Relaxed crystal structures

Y2TeO6 (P321), relaxed in r2SCAN:
{"group": "P321", "cell": {"a": 9.063, "c": 5.189}, "sites": [["Y", "3e", 0.3822, 0, 0], ["Y", "3f", 0.719, 0, 0.5], ["Te", "1a", 0, 0, 0], ["Te", "2d", "1/3", "2/3", 0.4966], ["O", "6g", 0.1224, 0.9233, 0.7891], ["O", "6g", 0.4108, 0.5444, 0.7091], ["O", "6g", 0.2382, 0.7731, 0.2828]]}
